Relaxed structures from a DFT study of the 180° domain wall on (10-10) in wurtzite Al0.574Sc0.213Y0.213N

They can include metastable forms and reference structures, such as a clean host or a free molecule. Learned potentials proposed many of the starting structures, and made any amorphous part.

The alloy with the wall at one place (62 Al, 108 N, 23 Sc and 23 Y atoms), relaxed in r2SCAN+rVV10:
216
Lattice="10.2003 0 0 0 10.0857 0 -0.1846 1.7011 26.2121" pbc="T T T"
N 2.891 2.361 0.716
N 2.568 9.017 0.838
N 7.97 9.18 0.799
N 8.021 5.592 0.944
Sc 10.067 9.096 0.932
Al 4.78 2.424 0.963
N 7.708 2.565 0.99
Al 9.654 2.607 1.036
Al 4.568 9.136 0.999
Al 9.914 5.74 1.112
Al 4.638 5.804 1.093
N 2.751 5.989 1.124
N 0.17 0.957 1.639
N 5.071 0.715 1.835
Sc 7.239 0.704 1.811
Sc 2.271 0.77 1.764
Y 2.212 4.035 1.886
Al 7.225 4.164 1.898
Y 7.383 7.425 1.946
N 5.137 7.489 1.876
N 0.011 4.118 2.038
N 5.247 4.13 1.964
Al 2.161 7.52 1.979
N 0.192 7.312 2.128
N 7.744 4.356 3.748
Y 9.975 0.7 3.83
Al 4.707 7.497 3.768
N 2.834 7.75 3.754
N 7.716 0.519 3.858
N 2.46 0.698 3.875
Sc 4.677 0.691 3.865
N 2.908 4.026 3.912
Al 4.766 4.144 3.875
Al 9.668 4.232 3.868
Al 9.788 7.353 4.006
N 7.916 7.407 4.115
N 5.424 8.989 4.601
Y 2.256 5.846 4.814
N 5.233 5.828 4.811
Al 7.294 9.007 4.813
Al 2.128 9.161 4.811
Sc 2.205 2.465 4.944
N 5.055 2.521 4.864
Y 7.331 2.482 4.89
N 0.031 2.674 4.854
N 0.023 5.729 4.866
Al 7.212 5.831 4.859
N 0.241 8.879 4.938
N 2.735 9.389 6.585
N 7.766 5.711 6.732
Al 9.676 5.787 6.697
N 7.722 8.93 6.734
Al 9.707 8.945 6.713
Y 4.983 9.127 6.744
Al 4.818 5.673 6.814
Sc 10.007 2.53 6.947
Sc 4.605 2.551 6.923
N 2.952 5.505 6.867
N 7.967 2.605 6.989
N 2.354 2.417 7.12
N 0.043 7.372 7.52
Al 1.987 0.608 7.684
N 5.494 0.922 7.679
Al 7.282 7.274 7.688
Y 2.315 7.466 7.702
Sc 7.612 0.774 7.792
Al 2.017 4.212 7.776
N 5.435 4.211 7.795
Al 7.336 4.155 7.786
N 0.097 4.397 7.797
N 5.317 7.201 7.815
N -0.03 10.531 7.779
N 2.049 4.35 9.602
N 2.216 10.493 9.561
Sc 5.248 0.822 9.663
N 7.413 4.071 9.719
Al 0.169 4.185 9.706
Al 5.477 4.177 9.69
N 7.486 7.206 9.659
Al 5.473 7.295 9.695
Y 10.102 7.385 9.748
Al 0.251 10.694 9.722
N 7.318 0.975 9.818
N 2.159 7.507 9.84
N 9.976 2.398 10.327
Y 2.579 2.456 10.46
Al 8.051 2.497 10.545
N 4.806 2.639 10.507
N 4.855 8.944 10.484
N 4.951 5.764 10.638
Al 2.818 9.02 10.605
Al 7.854 5.568 10.725
Sc 2.824 5.83 10.705
Y 7.7 9.215 10.823
N 9.745 5.496 10.923
N 9.924 9.344 10.907
Sc -0.076 2.517 12.544
N 1.932 2.621 12.517
Sc 5.508 2.608 12.465
N 7.211 5.466 12.506
Al 5.326 5.681 12.52
N 2.4 8.993 12.544
N 7.811 2.47 12.597
N 2.098 5.915 12.632
Al 0.242 5.824 12.678
Al 0.345 9.107 12.672
Y 5.011 9.182 12.763
N 7.237 9.393 12.955
N 4.622 4.193 13.354
N 4.707 1.136 13.578
Al 8.033 4.145 13.613
Sc 2.556 4.19 13.611
Al 2.767 7.349 13.566
Y 7.741 7.348 13.609
N 9.962 7.501 13.555
Y 2.486 0.918 13.669
N 9.932 4.336 13.732
N 4.791 7.132 13.666
N 10.041 10.704 13.712
Al 8.048 10.903 13.684
N 2.072 7.381 15.296
Al 0.229 7.445 15.443
N 7.49 4.199 15.459
Y 5.226 4.287 15.476
Al 5.297 7.412 15.51
Sc 5.357 11.024 15.498
N 7.466 11.066 15.498
Al 0.217 4.145 15.558
Al 0.167 10.944 15.602
N 2.16 4.031 15.711
N 7.237 7.281 15.722
N 2.032 1.07 15.827
N 4.807 9.132 16.036
N 9.769 2.521 16.307
Al 7.899 2.593 16.417
Sc 7.901 9.143 16.426
Al 7.969 5.741 16.537
N 9.969 5.825 16.521
N -0.097 9.165 16.532
Y 2.537 9.165 16.482
Sc 2.514 5.837 16.616
N 4.554 6.084 16.588
Al 2.776 2.529 16.712
N 4.663 2.525 16.705
N 7.304 2.654 18.301
N 7.262 5.684 18.3
N 7.274 9.049 18.338
Y 5.074 9.055 18.291
Y 0.129 2.47 18.455
Al 5.291 2.512 18.469
Sc 5.17 5.691 18.507
Al 0.233 5.848 18.461
Al 0.337 9.084 18.523
N 2.314 2.488 18.595
N 2.177 5.758 18.75
N 2.32 9.089 18.75
N 9.883 7.473 19.181
Al 7.8 4.215 19.333
N 4.71 10.989 19.258
N 9.693 4.397 19.387
Sc 7.825 7.381 19.361
Y 7.801 10.829 19.446
Al 2.761 10.9 19.47
N 4.707 3.943 19.592
Al 2.809 4.066 19.577
N 4.679 7.332 19.581
N 10.052 10.581 19.56
Al 2.765 7.389 19.652
N 7.234 4.255 21.195
Sc 0.144 4.131 21.346
N 2.25 4.066 21.413
Al 5.293 4.132 21.398
Y 0.021 7.452 21.425
Al 0.336 10.82 21.404
N 2.361 10.894 21.416
Y 5.042 10.859 21.429
N 2.274 7.411 21.5
Sc 5.34 7.38 21.487
N 7.589 7.473 21.578
N 7.247 10.726 21.55
N 9.771 2.322 22.095
Sc 7.685 2.473 22.348
N 4.624 5.64 22.26
Al 2.763 5.709 22.321
Al 2.716 9.116 22.349
Al 2.833 2.531 22.41
Al 7.84 5.671 22.356
N 4.558 8.991 22.392
Al 7.965 9.258 22.44
N 9.907 9.363 22.478
N 4.815 2.669 22.579
N 9.733 5.623 22.659
N 7.121 5.502 24.069
N 2.27 2.466 24.216
N 2.235 5.59 24.19
N 2.243 9.346 24.184
N 7.394 9.323 24.221
Y 0.046 2.613 24.303
Sc 5.095 5.704 24.283
Al 0.332 9.254 24.266
Al 5.358 2.484 24.439
Al 0.324 5.763 24.379
N 7.35 2.454 24.468
Y 5.18 9.197 24.459
Y 7.99 7.326 24.998
Al 2.877 4.02 25.099
N 9.844 10.72 25.131
Al 2.697 10.942 25.135
Al 7.931 10.844 25.155
N 4.795 4.001 25.321
Al 7.697 4.179 25.259
N 0.104 7.523 25.272
Sc 2.46 7.514 25.269
N 9.609 4.507 25.401
N 4.584 11.103 25.36
N 4.638 7.338 25.466

The alloy with the wall at one place (62 Al, 108 N, 23 Sc and 23 Y atoms), relaxed in r2SCAN+rVV10:
216
Lattice="10.2003 0 0 0 10.0857 0 -0.1846 1.7011 26.2121" pbc="T T T"
N 2.892 2.349 0.715
N 2.564 9.014 0.837
N 7.965 9.173 0.808
N 8.021 5.59 0.944
Sc 10.06 9.09 0.941
Al 4.78 2.419 0.965
N 7.704 2.562 0.994
Al 9.648 2.605 1.04
Al 4.566 9.134 1
Al 9.912 5.738 1.117
Al 4.634 5.8 1.094
N 2.748 5.986 1.127
N 0.162 0.954 1.64
N 5.073 0.712 1.836
Sc 7.239 0.7 1.819
Sc 2.264 0.764 1.765
Y 2.209 4.025 1.872
Al 7.223 4.164 1.896
N 5.133 7.485 1.871
N 0.009 4.117 2.042
N 5.249 4.127 1.962
Y 7.378 7.417 1.953
Al 2.16 7.521 1.977
N 0.192 7.305 2.142
N 7.744 4.362 3.743
N 2.835 7.755 3.747
Y 9.973 0.7 3.835
Al 4.705 7.494 3.762
N 7.716 0.519 3.868
N 2.456 0.692 3.872
Sc 4.675 0.689 3.862
N 2.916 4.008 3.889
Al 4.77 4.14 3.871
Al 9.663 4.231 3.869
Al 9.778 7.351 4.022
N 7.913 7.407 4.117
N 5.428 8.986 4.588
Y 2.232 5.835 4.76
N 5.244 5.831 4.802
Al 7.297 9.004 4.821
Al 2.118 9.157 4.808
Sc 2.206 2.459 4.939
N 5.059 2.516 4.873
Y 7.341 2.494 4.883
N 0.032 2.678 4.854
N 0.004 5.719 4.89
Al 7.226 5.831 4.87
N 0.227 8.881 4.945
N 2.722 9.376 6.575
N 7.769 5.712 6.745
Al 9.694 5.773 6.735
Al 9.7 8.952 6.731
Y 4.966 9.108 6.719
N 2.933 5.51 6.784
Al 4.798 5.674 6.777
N 7.702 8.915 6.751
Sc 4.607 2.539 6.92
Sc 10.044 2.538 6.945
N 7.985 2.629 6.977
N 2.327 2.396 7.095
N 0.092 7.378 7.508
Al 1.989 0.59 7.725
Sc 7.535 0.79 7.74
N 5.462 0.893 7.708
Al 7.214 7.247 7.746
Y 2.32 7.452 7.668
Al 2.111 4.202 7.796
N 5.445 4.224 7.779
Al 7.314 4.163 7.804
N -0.003 10.552 7.798
N 0.206 4.403 7.924
N 5.218 7.194 7.857
N 2.966 4.248 9.43
N 2.665 10.485 9.506
Sc 4.799 0.666 9.606
Al 4.818 4.214 9.567
N 7.764 7.127 9.556
Al 9.753 0.747 9.705
N 7.846 0.929 9.748
N 7.811 4.116 9.665
Al 9.728 4.099 9.716
Y 9.969 7.272 9.685
Al 4.705 7.354 9.708
N 2.657 7.504 9.843
Y 2.221 2.425 10.364
N 5.317 2.567 10.385
N -0.002 2.414 10.466
N 5.259 8.948 10.504
Al 7.251 2.518 10.554
Al 7.2 5.65 10.602
N 5.223 5.773 10.7
Al 2.067 9.106 10.676
Y 7.452 9.078 10.656
N 0.306 5.425 10.841
Sc 2.389 5.692 10.758
N 0.04 9.302 10.791
Sc 4.894 2.569 12.406
N 7.93 5.494 12.357
N 7.596 2.467 12.533
N 2.782 2.652 12.463
N 2.483 8.977 12.523
Sc 9.743 2.471 12.577
Al 9.805 5.61 12.558
Al 4.755 5.808 12.624
Y 4.747 8.945 12.675
Al 9.789 9.28 12.695
N 2.863 5.964 12.754
N 7.841 9.38 12.834
N 5.341 4.245 13.391
Al 7.253 4.122 13.451
N -0.083 7.423 13.459
Al 1.932 7.433 13.451
N 5.194 10.954 13.512
Al 7.196 0.893 13.566
Y 7.651 7.31 13.644
Y 2.345 10.931 13.584
N 0.148 4.204 13.671
Sc 2.255 4.222 13.65
N 5.415 7.15 13.722
N 0.075 10.831 13.655
N 1.953 7.387 15.307
N 7.489 4.248 15.418
N 7.336 1.016 15.477
Al 0.121 7.443 15.527
Al 0.206 4.13 15.56
Y 5.205 4.334 15.568
Al 5.426 7.452 15.567
Al 0.201 10.982 15.555
Sc 5.255 11.005 15.568
N 2.112 1.073 15.78
N 2.198 4.051 15.756
N 7.404 7.361 15.83
N 4.795 9.113 16.103
N 9.755 2.511 16.289
Al 7.872 2.61 16.358
N 9.959 5.786 16.539
Y 2.531 9.141 16.465
N -0.108 9.229 16.526
Sc 7.912 9.247 16.455
Al 7.985 5.737 16.559
Sc 2.514 5.879 16.609
N 4.558 6.171 16.611
Al 2.775 2.535 16.73
N 4.644 2.55 16.735
N 7.305 2.667 18.284
N 7.238 5.685 18.31
Y 5.062 9.067 18.335
N 7.264 9.092 18.375
Y 0.097 2.476 18.451
Al 5.292 2.527 18.485
Sc 5.148 5.715 18.532
Al 0.239 5.844 18.473
Al 0.336 9.109 18.53
N 2.282 2.489 18.601
N 2.178 5.766 18.75
N 2.313 9.1 18.747
N 9.885 7.483 19.16
Al 7.787 4.222 19.337
Sc 7.824 7.399 19.341
N 4.697 11.013 19.278
N 9.684 4.405 19.398
Al 2.747 10.911 19.476
Y 7.791 10.859 19.476
N 4.693 3.954 19.6
Al 2.796 4.068 19.578
N 4.662 7.342 19.613
N 10.045 10.594 19.574
Al 2.751 7.399 19.662
N 7.225 4.253 21.199
Sc 0.137 4.13 21.356
N 2.241 4.07 21.417
Al 5.283 4.136 21.405
Y 0.005 7.457 21.419
Al 0.33 10.826 21.416
N 2.352 10.897 21.424
Y 5.029 10.862 21.446
N 2.255 7.415 21.507
Sc 5.344 7.384 21.504
N 7.59 7.476 21.572
N 7.233 10.733 21.577
N 9.762 2.324 22.11
N 4.616 5.644 22.266
Al 2.754 5.714 22.324
Al 2.823 2.536 22.415
Sc 7.675 2.48 22.365
Al 7.835 5.672 22.355
N 4.548 8.989 22.403
Al 2.706 9.115 22.356
Al 7.96 9.26 22.448
N 9.901 9.364 22.483
N 4.805 2.675 22.587
N 9.728 5.629 22.662
N 7.115 5.499 24.068
N 2.263 2.465 24.22
N 2.23 5.588 24.195
N 2.234 9.347 24.19
N 7.391 9.317 24.23
Y 0.04 2.61 24.317
Sc 5.09 5.702 24.286
Al 0.326 9.252 24.271
Al 5.353 2.483 24.445
Al 0.321 5.763 24.381
N 7.343 2.45 24.481
Y 5.177 9.194 24.467
Y 7.991 7.32 25
Al 2.875 4.017 25.1
N 9.837 10.715 25.141
Al 2.692 10.941 25.137
Al 7.926 10.838 25.163
N 4.793 4 25.324
Al 7.69 4.179 25.264
N 0.103 7.522 25.277
Sc 2.455 7.515 25.272
N 9.603 4.51 25.405
N 4.579 11.102 25.361
N 4.631 7.334 25.468

The alloy with the wall at one place (62 Al, 108 N, 23 Sc and 23 Y atoms), relaxed in r2SCAN+rVV10:
216
Lattice="10.2003 0 0 0 10.0857 0 -0.1846 1.7011 26.2121" pbc="T T T"
N 2.883 2.352 0.71
N 2.556 9.012 0.833
N 7.96 9.176 0.815
Sc 10.054 9.089 0.945
Al 4.772 2.419 0.958
N 7.698 2.562 0.999
Al 9.643 2.605 1.043
N 8.018 5.589 0.96
Al 4.559 9.13 0.994
Al 9.911 5.738 1.124
Al 4.628 5.803 1.091
N 2.742 5.985 1.128
N 0.159 0.954 1.641
N 5.064 0.711 1.83
Sc 7.231 0.703 1.821
Sc 2.26 0.764 1.76
Y 2.206 4.025 1.875
Al 7.216 4.163 1.903
N 5.126 7.486 1.872
N 0.007 4.115 2.048
N 5.243 4.128 1.959
Y 7.369 7.419 1.954
Al 2.156 7.521 1.976
N 0.191 7.305 2.145
N 7.739 4.363 3.75
N 2.831 7.761 3.748
Y 9.969 0.71 3.834
Al 4.7 7.499 3.761
N 7.713 0.529 3.87
N 2.453 0.7 3.867
Sc 4.67 0.696 3.856
N 2.912 4.015 3.894
Al 4.767 4.147 3.87
Al 9.659 4.235 3.873
Al 9.775 7.358 4.02
N 7.91 7.414 4.117
N 5.426 8.994 4.584
Y 2.228 5.843 4.764
N 5.242 5.837 4.801
Al 7.295 9.012 4.817
Al 2.115 9.166 4.805
Sc 2.201 2.465 4.939
N 5.058 2.523 4.869
Y 7.339 2.499 4.893
N 0.029 2.684 4.862
N 0 5.726 4.89
Al 7.224 5.838 4.871
N 0.224 8.891 4.94
N 2.722 9.392 6.571
N 7.768 5.727 6.746
Al 9.693 5.788 6.733
N 7.703 8.93 6.746
Al 9.701 8.963 6.726
Y 4.968 9.128 6.713
N 2.934 5.522 6.789
Al 4.799 5.688 6.774
Sc 4.603 2.558 6.911
N 7.991 2.644 6.988
Sc 10.048 2.553 6.955
N 2.323 2.409 7.096
N 0.1 7.391 7.5
Al 1.988 0.602 7.725
Sc 7.544 0.803 7.743
N 5.47 0.918 7.694
Al 7.211 7.266 7.74
Y 2.328 7.469 7.669
Al 2.11 4.215 7.8
N 5.446 4.237 7.777
Al 7.316 4.18 7.809
N 5.213 7.213 7.847
N -0.003 10.557 7.801
N 0.205 4.427 7.931
N 2.963 4.255 9.435
N 7.767 7.151 9.544
N 2.667 10.495 9.504
Sc 4.808 0.689 9.584
Al 4.817 4.231 9.562
Al 9.762 0.755 9.706
N 7.812 4.138 9.676
Al 9.732 4.12 9.721
Y 9.97 7.282 9.673
Al 4.705 7.378 9.7
N 7.853 0.946 9.754
N 2.658 7.523 9.849
N 0.022 2.428 10.439
Y 2.245 2.431 10.377
N 5.309 2.58 10.399
N 5.281 8.978 10.471
Al 7.247 2.535 10.556
Al 7.201 5.684 10.6
N 5.221 5.792 10.669
Al 2.064 9.122 10.684
Y 7.478 9.092 10.669
Sc 2.37 5.704 10.756
N 0.035 9.301 10.813
N 0.292 5.448 10.867
Sc 4.9 2.615 12.426
N 7.938 5.599 12.362
N 7.642 2.497 12.515
Sc 9.735 2.488 12.525
N 2.758 2.673 12.499
N 2.503 9.034 12.529
Al 9.803 5.697 12.594
Al 4.734 5.822 12.568
Y 4.764 9.1 12.621
N 2.83 5.917 12.747
Al 9.8 9.241 12.742
N 7.845 9.374 12.861
N 5.467 4.311 13.328
Al 7.327 4.155 13.439
Al 2.048 7.46 13.512
Y 2.23 0.884 13.622
Al 7.259 0.931 13.604
N 5.327 0.964 13.56
N 5.298 7.242 13.606
N 0.04 7.447 13.605
N -0.002 4.219 13.691
Sc 2.1 4.231 13.66
Y 7.493 7.335 13.674
N 0.009 10.844 13.67
N 2.738 7.445 15.277
Al 4.661 7.441 15.344
Y 4.881 4.152 15.434
N 7.762 1.048 15.485
N 7.719 4.219 15.494
Al 9.722 4.204 15.529
Al 9.672 10.983 15.485
N 2.668 4.051 15.648
Sc 4.945 10.989 15.583
N 2.87 1.065 15.73
Al 9.828 7.396 15.661
N 7.987 7.268 15.806
N 5.262 9.047 16.076
N 0.13 2.512 16.267
Y 2.196 9.232 16.438
Sc 7.468 9.152 16.413
Al 7.321 2.597 16.531
N 0.202 5.77 16.51
Sc 2.315 5.815 16.537
N 5.17 6.048 16.483
N -0.099 9.257 16.518
Al 2.098 2.535 16.563
Al 7.16 5.802 16.557
N 5.47 2.531 16.737
Y 4.928 9.025 18.292
N 7.155 5.618 18.413
N 7.147 8.981 18.391
Y -0.087 2.468 18.499
N 2.182 2.47 18.52
N 7.532 2.595 18.488
Sc 5.062 5.645 18.532
Al 0.288 5.829 18.451
Al 0.278 9.091 18.541
Al 5.368 2.484 18.56
N 2.266 5.728 18.708
N 2.29 9.087 18.7
N 9.893 7.451 19.142
N 4.653 10.996 19.242
Sc 7.811 7.332 19.325
Al 7.821 4.229 19.431
N 9.709 4.462 19.443
Al 2.704 10.926 19.421
Al 2.767 4.004 19.54
Y 7.768 10.698 19.527
N 4.675 3.877 19.615
N 4.612 7.301 19.582
Al 2.721 7.369 19.646
N 10.012 10.539 19.608
N 7.209 4.248 21.25
Sc 0.142 4.13 21.383
N 2.237 4.053 21.399
Al 5.266 4.116 21.42
Y -0.028 7.444 21.411
Al 0.318 10.807 21.428
N 2.333 10.889 21.4
Y 4.984 10.853 21.421
N 2.224 7.397 21.487
Sc 5.33 7.371 21.463
N 7.578 7.465 21.569
N 7.186 10.703 21.615
N 9.749 2.311 22.107
N 4.606 5.639 22.256
Al 2.744 5.704 22.308
Al 2.683 9.097 22.337
Al 2.805 2.525 22.411
Sc 7.661 2.456 22.364
Al 7.82 5.669 22.379
N 4.524 8.969 22.372
Al 7.941 9.238 22.471
N 9.884 9.346 22.497
N 4.785 2.656 22.59
N 9.714 5.63 22.679
N 7.099 5.503 24.089
N 2.246 2.458 24.217
N 2.223 5.584 24.185
N 2.225 9.338 24.179
Y 0.022 2.602 24.32
Sc 5.075 5.704 24.282
Al 0.316 9.241 24.278
N 7.377 9.303 24.251
Al 5.342 2.475 24.443
Al 0.313 5.76 24.388
Y 5.16 9.188 24.439
N 7.334 2.446 24.483
Y 7.982 7.313 25.019
Al 2.864 4.012 25.094
N 9.827 10.707 25.145
Al 2.682 10.934 25.131
Al 7.913 10.832 25.171
N 4.782 3.996 25.317
Al 7.679 4.175 25.269
N 0.099 7.516 25.291
Sc 2.447 7.51 25.271
N 9.594 4.505 25.409
N 4.57 11.091 25.355
N 4.621 7.339 25.464
